Relaxed crystal structures

HfTi2O6 (P42/mnm), relaxed in r2SCAN:
{"group": "P4_2/mnm", "cell": {"a": 4.676, "c": 9.134}, "sites": [["Hf", "2a", 0, 0, 0], ["Ti", "4e", 0, 0, 0.3335], ["O", "4f", 0.3131, 0.3131, 0], ["O", "8j", 0.3, 0.3, 0.3249]]}
